Relaxed crystal structures

CuBr (P4/nmm), relaxed in r2SCAN+D4:
{"group": "P4/nmm", "origin": 2, "cell": {"a": 3.834, "c": 5.882}, "sites": [["Cu", "2a", 0.75, 0.25, 0], ["Br", "2c", 0.25, 0.25, 0.2718]]}

CuI (P4/nmm), relaxed in r2SCAN+D4:
{"group": "P4/nmm", "origin": 2, "cell": {"a": 4.07, "c": 6.405}, "sites": [["Cu", "2a", 0.75, 0.25, 0], ["I", "2c", 0.25, 0.25, 0.2636]]}

Cu2ICl (P4/nmm), relaxed in r2SCAN+D4:
{"group": "P4/nmm", "origin": 2, "cell": {"a": 3.954, "c": 11.432}, "sites": [["Cu", "4f", 0.75, 0.25, 0.212], ["Cl", "2c", 0.25, 0.25, 0.0943], ["I", "2c", 0.25, 0.25, 0.6362]]}

Cu2IBr (P4/nmm), relaxed in r2SCAN+D4:
{"group": "P4/nmm", "origin": 2, "cell": {"a": 3.981, "c": 12.138}, "sites": [["Cu", "2a", 0.75, 0.25, 0], ["Cu", "2b", 0.75, 0.25, 0.5], ["I", "2c", 0.25, 0.25, 0.1427], ["Br", "2c", 0.25, 0.25, 0.6246]]}

AgCuI2 (P3m1), relaxed in r2SCAN+D4:
{"group": "P3m1", "cell": {"a": 4.33, "c": 6.984}, "sites": [["Ag", "1a", 0, 0, 0], ["I", "1b", "1/3", "2/3", 0.1979], ["I", "1c", "2/3", "1/3", 0.6922], ["Cu", "1b", "1/3", "2/3", 0.5653]]}

CuI (Fm-3m), relaxed in r2SCAN+D4:
{"group": "Fm-3m", "cell": {"a": 5.68}, "sites": [["Cu", "4a", 0, 0, 0], ["I", "4b", 0.5, 0.5, 0.5]]}

AgCuI2 (P4/nmm), relaxed in r2SCAN+D4:
{"group": "P4/nmm", "origin": 2, "cell": {"a": 4.23, "c": 12.977}, "sites": [["Cu", "2a", 0.75, 0.25, 0], ["Ag", "2b", 0.75, 0.25, 0.5], ["I", "2c", 0.25, 0.25, 0.1237], ["I", "2c", 0.25, 0.25, 0.6522]]}
